Relaxed structures from a DFT study of these cases:
- a Ga vacancy with added 3 H near the interface of amorphous Al2O3 on amorphous InGaZnO4
- a Ga vacancy near the interface of amorphous Al2O3 on amorphous InGaZnO4

They can include metastable forms and reference structures, such as a clean host or a free molecule. Learned potentials proposed many of the starting structures, and made any amorphous part.

A periodic cell (Al52Ga19In20O158Zn20, charge +3, net moment 2 μB), relaxed in r2SCAN:
269
Lattice="11 0 0 0 11 0 0 0 25.6374" pbc="T T T"
O 7.579 9.478 0.223
Ga 8.289 3.722 0.306
O 0.268 9.914 0.265
In 2.575 3.934 0.513
Zn 6.946 0.242 0.689
Zn 3.545 0.508 0.678
O 5.7 7.177 0.666
Ga 5.693 5.288 1.071
O 8.996 5.292 1.062
In 3.575 7.495 1.086
O 1.39 7.711 1.147
In 9.406 9.076 1.063
O 5.851 3.215 1.171
In 10.96 6.128 1.155
O 3.842 5.369 1.341
O 3.105 2.17 1.644
O 9.075 2.622 1.59
Zn 10.971 2.886 1.633
O 3.34 9.798 1.615
O 0.429 0.97 1.758
Zn 1.467 9.63 1.854
O 0.943 4.446 2.164
O 5.824 0.257 2.36
O 9.636 7.52 2.527
O 8.792 10.596 2.463
Ga 5.769 2.091 2.552
O 6.415 5.54 2.852
Zn 8.46 5.787 2.906
Ga 10.37 0.295 3.079
O 4.316 7.685 3.087
Ga 2.846 1.977 3.431
Zn 8.838 2.848 3.483
O 0.385 9.712 3.492
In 4.277 9.861 3.503
O 1.035 6.69 3.704
O 7.138 2.084 3.81
O 4.591 2.67 3.887
Zn 4.985 4.683 3.929
Ga 1.317 4.849 3.953
Ga 10.721 7.961 3.964
In 7.383 10.891 4.112
O 2.923 0.346 4.237
O 9.403 4.518 4.198
Zn 2.865 7.093 4.216
In 6.069 7.308 4.258
O 1.655 2.983 4.359
O 10.099 1.444 4.491
O 3.207 5.172 4.542
O 6.026 9.372 4.495
O 7.969 6.88 4.975
Zn 1.577 10.13 5.023
O 2.946 8.793 5.11
Ga 5.791 2.402 5.434
O 6.201 4.221 5.497
O 8.766 10.016 5.473
Zn 0.129 2.903 5.629
O 10.704 8.134 5.773
O 6.672 0.893 5.937
O 0.846 4.858 5.881
In 8.354 4.975 5.899
O 5.118 6.788 6.098
In 2.795 3.965 6.276
In 9.797 0.481 6.465
O 4.202 2.303 6.555
In 8.701 8.197 6.57
Zn 0.345 6.514 6.687
O 0.864 10.706 6.748
In 3.886 8.226 6.872
Zn 2.772 0.854 6.987
O 1.554 2.467 7.145
O 9.802 2.548 7.055
Zn 5.764 5.301 7.221
O 9.46 6.275 7.32
O 4.224 10.331 7.277
O 1.77 7.626 7.61
In 6.4 10.764 7.611
O 7.543 4.371 7.73
O 7.065 8.773 7.789
Ga 0.833 9.233 7.891
O 3.998 4.485 7.96
O 8.466 0.349 8.139
In 8.136 2.5 8.465
Ga 4.432 2.566 8.462
O 6.115 1.783 8.602
O 10.17 8.999 8.68
In 0.295 2.977 8.753
Zn 8.696 5.477 8.948
O 3.336 1.089 9.048
O 4.193 8.212 8.98
O 5.966 5.911 9.203
Ga 3.896 10.139 9.154
O 2.001 9.695 9.357
In 6.29 7.968 9.525
O 10.97 1.107 9.606
O 9.501 3.777 9.645
Zn 2.268 7.56 9.583
Ga 4.372 5.178 9.693
O 5.619 10.307 9.95
O 1.743 3.842 9.994
In 9.396 10.853 9.965
Zn 1.679 0.478 10.058
O 4.558 3.385 10.243
O 8.454 7.018 10.174
Ga 10.097 7.9 10.253
O 0.576 6.852 10.4
Zn 6.155 1.292 10.506
O 8.097 1.479 10.55
O 3.296 6.267 10.736
Ga 2.999 2.931 11.136
O 9.96 9.411 11.364
In 1.172 5.186 11.564
Zn 7.401 6.122 11.623
O 5.998 7.398 11.573
O 2.269 1.342 11.663
In 9.136 2.864 11.662
O 3.568 9.235 11.806
Ga 4.222 7.408 11.927
Zn 5.034 10.417 12.042
O 5.188 1.322 12.152
O 10.974 3.427 12.312
O 7.073 9.701 12.346
O 8.136 4.615 12.364
O 2.81 4.121 12.511
O 10.202 0.842 12.73
Ga 0.952 1.489 12.905
Ga 10.632 9.928 13.065
O 0.714 8.335 13.322
Ga 2.464 9.048 13.32
O 0.479 5.583 13.519
O 3.393 7.272 13.508
Ga 5.915 2.061 13.634
O 7.784 2.214 13.648
O 7.116 9.682 13.623
O 5.822 3.893 13.834
O 1.396 10.719 13.763
Zn 3.982 4.519 13.865
Al 7.698 4.132 14.023
Al 0.019 3.99 14.114
O 5.95 10.369 14.116
O 0.93 2.482 14.381
Al 0.604 7.001 14.494
O 9.538 10.047 14.539
In 9.271 1.168 14.828
O 9.373 3.771 14.829
O 7.423 5.619 15.024
O 3.102 9.262 15.075
O 5.278 1.565 15.353
O 4.05 5.659 15.441
O 10.113 7.24 15.39
Al 3.697 7.515 15.377
O 5.577 7.576 15.509
O 1.91 6.792 15.627
Al 1.874 10.425 15.596
Al 6.077 0.063 15.838
O 3.029 3.441 15.781
Al 5.786 5.811 15.878
Al 9.794 8.961 15.887
O 0.61 4.287 16.015
Al 8.594 6.527 16.05
Al 1.366 2.516 16.107
Al 2.342 5.106 16.113
O 7.762 0.398 16.207
O 2.201 0.98 16.266
O 0.421 9.627 16.344
Al 4.563 2.839 16.442
O 8.203 8.291 16.38
O 10.497 1.908 16.508
Al 9.785 3.621 16.687
O 5.734 4.152 16.758
Al 6.5 8.273 16.898
O 5.458 9.811 16.858
O 8.065 2.88 17.245
O 8.983 5.205 17.193
O 3.805 7.68 17.346
O 6.761 6.358 17.419
Al 7.274 4.422 17.619
O 2.667 10.164 17.707
Al 7.882 1.223 17.792
O 4.253 1.95 17.904
O 2.391 5.235 17.872
Al 4.121 9.3 17.887
O 1.52 2.59 18.036
Al 2.596 1.035 18.129
Al 0.915 9.588 18.073
Al 2.651 6.883 18.39
O 10.324 3.554 18.516
O 6.458 0.585 18.625
Al 10.856 1.803 18.643
O 1.286 7.943 18.584
O 10.161 9.116 18.641
Al 1.121 4.281 18.731
O 6.718 8.522 18.699
O 0.829 0.22 18.825
O 9.289 0.854 18.776
O 0.116 5.741 19.143
Al 7.197 6.832 19.169
Al 9.412 5.027 19.308
Al 10.642 7.462 19.279
O 7.49 4.728 19.36
O 8.934 6.841 19.436
Al 5.085 1.549 19.458
O 4.52 9.35 19.659
Al 9.443 10.342 19.682
Al 6.354 9.982 19.785
O 3.309 0.917 19.869
O 3.434 6.738 19.959
O 5.926 6.39 20.338
O 0.428 1.935 20.443
O 1.916 4.182 20.368
O 5.944 2.82 20.459
O 7.955 10.204 20.524
Al 0.953 0.215 20.717
Al 6.135 4.632 20.79
Al 4.823 7.766 20.758
O 5.536 0.367 20.86
O 2.074 9.792 20.871
Al 3.763 10.531 20.94
O 9.715 4.613 21.02
Al 2.943 5.455 21.035
O 0.104 7.52 21.071
O 10.435 10.361 21.102
Al 1.323 2.949 21.513
O 6.178 8.774 21.462
O 4.351 4.593 21.666
Al 6.554 1.645 21.818
Al 10.981 5.653 21.87
Al 1.721 8.283 21.852
O 1.702 6.34 22.02
O 3.588 8.19 22.049
Al 7.57 9.604 22.147
O 8.22 2.297 22.25
O 7.14 4.843 22.316
Al 8.764 4.1 22.421
O 0.984 0.515 22.529
O 2.72 2.427 22.514
O 0.526 4.005 22.66
O 3.863 10.909 22.762
Al 4.141 3.373 22.939
Al 10.59 10.266 22.896
O 6.964 0.088 23.013
O 9.057 9.06 22.978
O 5.597 2.389 23.137
O 9.769 5.941 23.123
Al 2.468 0.835 23.322
O 0.778 8.907 23.299
O 5.001 6.412 23.636
Al 6.563 5.756 23.732
Al 4.153 7.894 23.675
Al 9.258 7.459 23.791
Al 5.337 10.813 23.764
Al 8.67 1.67 23.872
O 9.983 0.509 24.196
O 9.31 3.502 24.17
O 7.561 7.166 24.203
Al 0.093 3.921 24.342
O 5.352 9.111 24.273
O 4.056 3.476 24.703
O 2.809 8.027 24.77
O 2.138 0.502 24.974
Al 5.699 2.628 25.03
Al 1.036 8.405 25.04
O 6.702 4.597 25.103
O 5.188 0.798 25.243
O 7.489 1.937 25.183
O 1.002 5.14 25.208
O 10.271 7.669 25.233
Al 6.556 8.22 25.226
O 0.577 2.561 25.344
Al 0.442 0.737 25.524

A periodic cell (Al52Ga19In20O158Zn20, charge +1), relaxed in r2SCAN:
269
Lattice="11 0 0 0 11 0 0 0 25.6374" pbc="T T T"
O 7.573 9.463 0.24
Ga 8.274 3.702 0.309
O 0.267 9.903 0.262
In 2.562 3.914 0.503
Zn 6.908 0.221 0.673
Zn 3.549 0.501 0.667
O 5.708 7.163 0.658
Ga 5.686 5.274 1.069
O 8.986 5.273 1.061
In 10.953 6.118 1.148
In 3.581 7.488 1.065
O 1.393 7.696 1.135
In 9.406 9.074 1.071
O 5.864 3.195 1.184
O 3.834 5.357 1.324
O 3.097 2.16 1.638
O 9.031 2.604 1.621
Zn 10.929 2.864 1.637
O 3.344 9.786 1.598
O 0.392 0.951 1.768
Zn 1.471 9.619 1.838
O 0.914 4.415 2.167
O 5.807 0.247 2.344
O 9.643 7.495 2.515
Ga 5.79 2.067 2.568
O 8.8 10.532 2.556
O 6.401 5.518 2.859
Zn 8.452 5.756 2.898
Ga 10.376 0.276 3.131
O 4.33 7.673 3.072
Ga 2.853 1.96 3.424
Zn 8.842 2.783 3.527
O 0.402 9.685 3.483
In 4.297 9.855 3.476
O 1.043 6.653 3.689
O 7.125 2.025 3.87
O 4.598 2.644 3.893
Ga 1.293 4.806 3.949
Ga 10.737 7.932 3.943
Zn 4.983 4.66 3.953
O 2.922 0.32 4.208
O 9.357 4.491 4.192
Zn 2.876 7.064 4.196
In 7.434 10.877 4.237
In 6.081 7.308 4.25
O 1.649 2.936 4.366
O 10.067 1.405 4.548
O 3.187 5.137 4.533
O 6.041 9.373 4.479
O 7.971 6.89 4.975
Zn 1.581 10.113 5.013
O 2.951 8.773 5.077
Ga 5.777 2.357 5.469
O 6.18 4.183 5.522
Zn 0.099 2.796 5.644
O 8.783 10.043 5.644
O 10.723 8.107 5.741
O 0.8 4.793 5.855
In 8.313 4.975 5.885
O 6.68 0.886 6.062
O 5.092 6.746 6.059
In 2.753 3.93 6.26
O 4.149 2.272 6.533
Zn 0.343 6.469 6.646
In 8.738 8.181 6.644
In 9.779 0.402 6.784
In 3.905 8.222 6.842
O 0.872 10.674 6.752
Zn 2.727 0.805 6.99
O 9.773 2.482 7.124
O 1.513 2.438 7.161
Zn 5.73 5.292 7.233
O 9.465 6.223 7.26
O 4.153 10.322 7.266
O 1.799 7.545 7.545
O 7.522 4.4 7.747
O 6.993 8.733 7.724
Ga 0.829 9.13 7.805
In 6.397 10.783 7.784
O 3.947 4.45 7.966
Ga 4.343 2.538 8.436
O 8.406 0.34 8.474
In 8.104 2.537 8.489
O 10.155 8.812 8.47
O 6.05 1.849 8.649
In 0.312 2.956 8.809
Zn 8.679 5.562 8.913
O 4.111 8.162 8.955
O 3.245 1.083 9.055
Ga 3.803 10.112 9.134
O 5.902 5.93 9.195
O 1.923 9.659 9.32
Zn 2.243 7.517 9.546
In 6.24 8.004 9.496
O 9.592 3.946 9.582
O 10.785 1.116 9.669
Ga 4.326 5.173 9.694
O 5.56 10.235 9.798
Zn 1.501 0.413 10.016
O 1.793 3.819 10.022
O 8.452 7.067 10.155
Ga 10.109 7.96 10.157
O 4.544 3.381 10.256
O 0.567 6.848 10.372
In 9.107 0.147 10.596
Zn 6.016 1.893 10.635
O 7.947 1.974 10.619
O 3.296 6.267 10.781
Ga 3.011 2.837 11.194
O 10.056 9.406 11.326
O 2.155 1.283 11.603
In 9.16 3.294 11.572
In 1.276 5.218 11.568
O 6.012 7.546 11.564
Zn 7.445 6.348 11.713
O 3.644 9.316 11.796
Zn 5.233 10.473 11.834
Ga 4.241 7.48 11.918
O 7.265 10.409 11.871
O 4.999 1.431 12.156
O 0.003 3.42 12.321
O 2.827 4.059 12.536
O 8.106 4.816 12.463
O 10.167 0.726 12.645
Ga 0.888 1.456 12.882
Ga 10.688 9.836 13.079
O 0.804 8.309 13.306
Ga 2.539 9.114 13.311
O 7.497 10.269 13.278
O 0.524 5.574 13.502
O 3.421 7.318 13.495
Ga 5.944 1.943 13.654
O 7.809 2.251 13.683
O 5.834 3.811 13.841
O 1.404 10.713 13.78
Zn 4.005 4.388 13.913
O 6.223 10.695 13.888
Al 0.043 3.993 14.138
Al 7.673 4.118 14.065
O 0.903 2.441 14.364
Al 0.655 6.991 14.483
O 9.643 9.994 14.584
In 9.241 1.092 14.781
O 9.386 3.846 14.831
O 7.397 5.6 15.058
O 3.147 9.277 15.082
O 5.282 1.523 15.4
O 4.06 5.644 15.415
O 10.152 7.204 15.374
Al 3.717 7.509 15.363
O 5.59 7.557 15.497
O 1.944 6.785 15.624
Al 1.899 10.408 15.625
Al 6.14 0.011 15.724
O 3.052 3.412 15.763
Al 5.775 5.799 15.907
Al 9.847 8.914 15.943
O 0.654 4.276 15.987
Al 8.633 6.482 16.024
Al 1.353 2.498 16.097
Al 2.376 5.093 16.112
O 7.794 0.344 16.21
O 2.195 0.975 16.278
O 8.238 8.233 16.382
O 0.479 9.572 16.372
O 10.473 1.896 16.456
Al 4.568 2.794 16.466
Al 9.741 3.578 16.682
O 5.714 4.131 16.775
O 5.494 9.792 16.774
Al 6.527 8.247 16.88
O 8.031 2.849 17.227
O 8.952 5.17 17.19
O 3.826 7.67 17.345
O 6.716 6.34 17.446
Al 7.255 4.401 17.633
O 2.704 10.165 17.706
Al 7.87 1.19 17.784
O 4.231 1.951 17.949
O 2.438 5.219 17.867
Al 4.165 9.3 17.852
O 1.507 2.59 18.029
Al 0.954 9.565 18.107
Al 2.589 1.027 18.15
Al 2.679 6.87 18.41
O 10.3 3.521 18.5
O 6.446 0.562 18.629
O 1.331 7.94 18.627
O 10.186 9.104 18.632
Al 10.855 1.798 18.664
Al 1.115 4.301 18.707
O 6.714 8.529 18.677
O 0.844 0.218 18.819
O 9.291 0.835 18.761
O 0.09 5.747 18.962
Al 7.196 6.838 19.164
Al 9.424 5.046 19.265
Al 10.661 7.449 19.344
O 7.493 4.694 19.367
O 8.92 6.84 19.399
Al 5.074 1.518 19.488
O 4.529 9.337 19.639
Al 9.453 10.322 19.672
Al 6.351 9.976 19.785
O 3.298 0.875 19.901
O 3.447 6.712 19.986
O 5.944 6.382 20.343
O 0.44 1.929 20.443
O 1.885 4.222 20.372
O 5.958 2.796 20.463
O 7.959 10.187 20.507
Al 0.957 0.206 20.725
Al 6.162 4.617 20.788
Al 4.831 7.751 20.752
O 5.542 0.345 20.876
O 2.029 9.751 20.856
O 9.772 4.683 20.981
Al 3.726 10.45 20.956
Al 2.946 5.456 21.106
O 0.077 7.473 21.07
O 10.41 10.411 21.105
Al 1.298 2.978 21.506
O 6.194 8.762 21.453
O 4.382 4.567 21.662
Al 6.583 1.646 21.815
Al 1.645 8.17 21.798
Al 0.05 5.765 21.853
O 3.603 8.258 22.013
Al 7.582 9.601 22.133
O 8.249 2.322 22.248
O 1.82 6.276 22.187
O 7.179 4.844 22.312
Al 8.853 4.17 22.41
O 0.989 0.492 22.536
O 2.7 2.442 22.514
O 0.453 3.966 22.663
O 3.854 10.915 22.767
Al 4.146 3.356 22.93
Al 10.595 10.246 22.884
O 6.98 0.088 23.006
O 9.05 9.063 22.991
O 5.604 2.374 23.136
O 9.782 5.91 23.132
Al 2.463 0.843 23.319
O 0.765 8.879 23.295
O 5.018 6.439 23.609
Al 4.141 7.91 23.637
Al 6.569 5.749 23.716
Al 5.343 10.818 23.737
Al 9.273 7.449 23.771
Al 8.687 1.691 23.865
O 9.988 0.512 24.201
O 9.302 3.505 24.207
O 7.575 7.15 24.202
Al 0.084 3.921 24.347
O 5.361 9.115 24.259
O 4.057 3.458 24.7
O 2.825 8.046 24.77
O 2.131 0.516 24.978
Al 5.706 2.623 25.025
Al 1.039 8.391 25.021
O 6.678 4.585 25.097
O 5.187 0.791 25.23
O 7.489 1.926 25.176
O 1.002 5.13 25.218
O 10.266 7.658 25.236
Al 6.558 8.208 25.207
O 0.567 2.561 25.365
Al 0.429 0.73 25.522

A periodic cell (Al52Ga19In20O158Zn20, charge -1), relaxed in r2SCAN:
269
Lattice="11 0 0 0 11 0 0 0 25.6374" pbc="T T T"
O 7.587 9.493 0.24
Ga 8.286 3.759 0.328
O 0.288 9.94 0.262
In 2.569 3.956 0.505
Zn 6.921 0.259 0.634
Zn 3.562 0.541 0.678
O 5.722 7.195 0.658
Ga 5.703 5.312 1.09
O 8.988 5.325 1.098
In 3.592 7.518 1.064
O 1.402 7.731 1.123
In 9.428 9.1 1.075
O 5.878 3.229 1.183
In 10.966 6.149 1.163
O 3.847 5.398 1.306
O 3.118 2.207 1.626
O 9.076 2.647 1.596
Zn 10.975 2.899 1.649
O 3.395 9.79 1.557
O 0.432 0.988 1.76
Zn 1.521 9.656 1.826
O 0.955 4.457 2.164
O 5.843 0.276 2.304
O 9.712 7.53 2.527
O 8.881 10.569 2.525
Ga 5.863 2.092 2.569
O 6.433 5.536 2.862
Zn 8.495 5.803 2.971
Ga 10.457 0.28 3.14
O 4.379 7.688 3.064
Ga 2.911 1.992 3.42
In 4.378 9.86 3.438
Zn 8.913 2.815 3.517
O 0.496 9.709 3.492
O 1.153 6.688 3.667
O 7.216 2.034 3.825
O 4.66 2.648 3.888
Ga 1.403 4.839 3.949
Ga 10.839 7.951 3.938
Zn 5.067 4.661 3.994
O 2.983 0.312 4.095
O 9.423 4.502 4.217
In 7.513 10.891 4.197
O 1.695 2.966 4.335
Zn 2.971 7.086 4.258
In 6.114 7.31 4.296
O 6.137 9.373 4.406
O 10.159 1.438 4.529
O 3.274 5.15 4.535
O 8.025 6.857 4.951
Zn 1.719 10.132 5.024
O 3.086 8.797 5.113
Ga 5.782 2.363 5.502
O 6.247 4.171 5.533
O 8.91 10.05 5.546
Zn 0.178 2.895 5.65
O 10.795 8.086 5.73
O 0.919 4.85 5.853
In 8.354 4.946 5.922
O 6.681 0.855 5.962
O 5.14 6.757 6.104
In 2.858 3.982 6.332
In 9.916 0.471 6.648
O 4.2 2.263 6.563
In 8.839 8.19 6.608
Zn 0.426 6.494 6.694
O 0.976 10.681 6.722
In 3.975 8.238 6.935
Zn 2.806 0.853 7.126
O 1.573 2.474 7.146
O 9.805 2.565 7.058
O 9.544 6.194 7.264
O 4.211 10.334 7.331
Zn 5.737 5.313 7.362
O 1.876 7.612 7.573
O 7.084 8.739 7.629
In 6.434 10.777 7.683
O 7.548 4.38 7.772
Ga 0.918 9.217 7.883
O 4.041 4.469 7.982
O 8.504 0.332 8.251
In 8.135 2.49 8.499
Ga 4.457 2.67 8.522
O 10.221 8.852 8.495
O 6.121 1.846 8.606
In 0.357 2.931 8.803
Zn 8.797 5.405 8.926
O 4.301 8.233 9.049
O 3.395 1.117 9.13
O 0.06 0.915 9.271
O 5.997 6.015 9.252
Ga 3.967 10.128 9.256
O 2.042 9.664 9.353
In 6.462 8.058 9.476
Zn 2.31 7.528 9.563
O 9.559 3.709 9.659
O 5.792 10.338 9.754
Zn 1.71 0.436 10.103
O 1.776 3.723 10.083
O 8.532 6.893 10.066
Ga 10.113 7.828 10.123
In 9.444 0.002 10.187
O 4.619 3.417 10.314
Ga 4.69 5.267 10.277
O 0.582 6.774 10.314
Zn 6.102 1.204 10.533
O 8.041 1.565 10.581
O 3.212 6.346 10.777
Ga 3.117 2.845 11.244
O 9.896 9.281 11.257
O 7.013 8.152 11.53
In 1.309 5.189 11.562
O 2.231 1.318 11.696
In 9.068 2.951 11.708
Zn 7.368 6.205 11.714
O 3.455 9.427 11.813
O 5.385 5.843 11.993
Ga 4.271 7.437 12.009
O 5.082 1.362 12.116
O 5.76 8.576 12.134
O 10.293 0.66 12.214
O 10.97 3.35 12.352
O 8.206 4.698 12.446
Zn 5.041 10.391 12.53
O 2.864 4.071 12.587
Ga 0.838 1.519 12.834
Ga 10.572 9.889 12.944
O 0.644 8.338 13.292
Ga 2.388 9.119 13.285
Zn 4.409 4.754 13.467
O 0.466 5.545 13.482
O 3.271 7.387 13.504
O 7.96 2.186 13.607
Ga 6.01 1.799 13.693
O 1.275 10.742 13.767
O 5.937 3.671 13.91
O 6.192 10.863 14.007
Al 10.952 3.974 14.136
Al 7.681 4.119 14.051
Al 0.574 6.983 14.44
O 9.491 10.117 14.434
O 0.571 2.282 14.456
O 9.316 3.864 14.906
In 9.231 1.171 14.962
O 7.331 5.624 15.044
O 2.998 9.305 15.094
O 4.023 5.635 15.286
O 10.052 7.252 15.3
Al 3.616 7.537 15.337
O 5.498 7.596 15.512
Al 1.747 10.462 15.546
O 5.316 1.641 15.554
O 1.861 6.777 15.6
Al 6.09 0.07 15.734
O 2.935 3.388 15.833
Al 9.727 8.986 15.771
Al 5.699 5.839 15.896
O 0.582 4.278 15.956
Al 2.359 5.08 16.026
Al 8.544 6.538 16.011
Al 1.293 2.523 16.129
O 7.772 0.368 16.308
O 2.083 0.971 16.306
O 8.164 8.309 16.328
O 0.312 9.663 16.344
Al 4.496 2.873 16.493
O 10.404 1.942 16.636
Al 9.704 3.66 16.728
O 5.426 9.843 16.801
O 5.612 4.241 16.857
Al 6.46 8.315 16.864
O 8.917 5.252 17.204
O 7.969 2.925 17.261
O 3.74 7.708 17.325
O 6.708 6.417 17.426
Al 7.196 4.478 17.635
Al 7.796 1.267 17.836
O 2.369 5.26 17.811
Al 4.078 9.341 17.833
O 2.616 10.203 17.78
O 4.141 2.022 17.998
O 1.448 2.63 18.064
Al 0.847 9.627 18.082
Al 2.519 1.064 18.165
Al 2.583 6.906 18.369
O 10.258 3.609 18.536
O 1.244 7.991 18.578
O 6.374 0.621 18.664
Al 10.782 1.86 18.659
Al 1.086 4.347 18.707
O 6.682 8.586 18.675
O 10.129 9.174 18.709
O 0.75 0.267 18.838
O 9.2 0.938 18.851
O 0.075 5.805 19.032
Al 7.162 6.903 19.154
Al 9.39 5.111 19.283
O 7.453 4.761 19.373
O 8.882 6.894 19.422
Al 10.614 7.52 19.363
Al 5.001 1.574 19.507
O 4.485 9.38 19.634
Al 9.406 10.409 19.71
Al 6.302 10.036 19.772
O 3.213 0.919 19.944
O 3.381 6.766 19.95
O 5.894 6.434 20.323
O 1.882 4.256 20.362
O 0.396 1.985 20.463
O 5.923 2.844 20.476
O 7.903 10.237 20.521
Al 0.921 0.261 20.728
Al 4.783 7.803 20.719
Al 6.133 4.672 20.78
O 5.48 0.393 20.893
O 1.98 9.784 20.873
O 9.728 4.731 20.997
Al 3.677 10.485 20.96
Al 2.917 5.509 21.085
O 0.034 7.534 21.091
O 10.361 10.494 21.145
Al 1.291 3.021 21.5
O 6.148 8.796 21.461
O 4.355 4.628 21.659
Al 6.555 1.683 21.816
Al 0.018 5.81 21.843
Al 1.61 8.211 21.802
O 3.573 8.281 22.008
Al 7.543 9.631 22.135
O 1.788 6.318 22.171
O 8.225 2.365 22.261
O 7.152 4.894 22.311
Al 8.822 4.211 22.419
O 2.692 2.492 22.523
O 0.978 0.538 22.551
O 0.447 4.015 22.655
O 3.822 10.936 22.778
Al 4.136 3.415 22.93
Al 10.576 10.296 22.901
O 6.946 0.123 23.002
O 9.02 9.107 23
O 5.593 2.431 23.137
O 9.768 5.953 23.143
Al 2.452 0.893 23.325
O 0.742 8.921 23.305
O 5.003 6.468 23.623
Al 4.134 7.943 23.627
Al 6.556 5.79 23.726
Al 5.318 10.846 23.733
Al 9.265 7.496 23.773
Al 8.69 1.745 23.874
O 9.978 0.554 24.219
O 9.3 3.552 24.209
O 7.566 7.19 24.199
Al 0.086 3.964 24.34
O 5.356 9.146 24.261
O 4.06 3.511 24.7
O 2.82 8.076 24.758
O 2.141 0.563 24.985
Al 5.705 2.666 25.024
Al 1.04 8.426 25.023
O 6.691 4.627 25.102
O 5.182 0.833 25.214
O 7.488 1.963 25.176
O 1 5.171 25.215
O 10.261 7.696 25.238
Al 6.559 8.248 25.211
O 0.571 2.601 25.352
Al 0.44 0.77 25.529
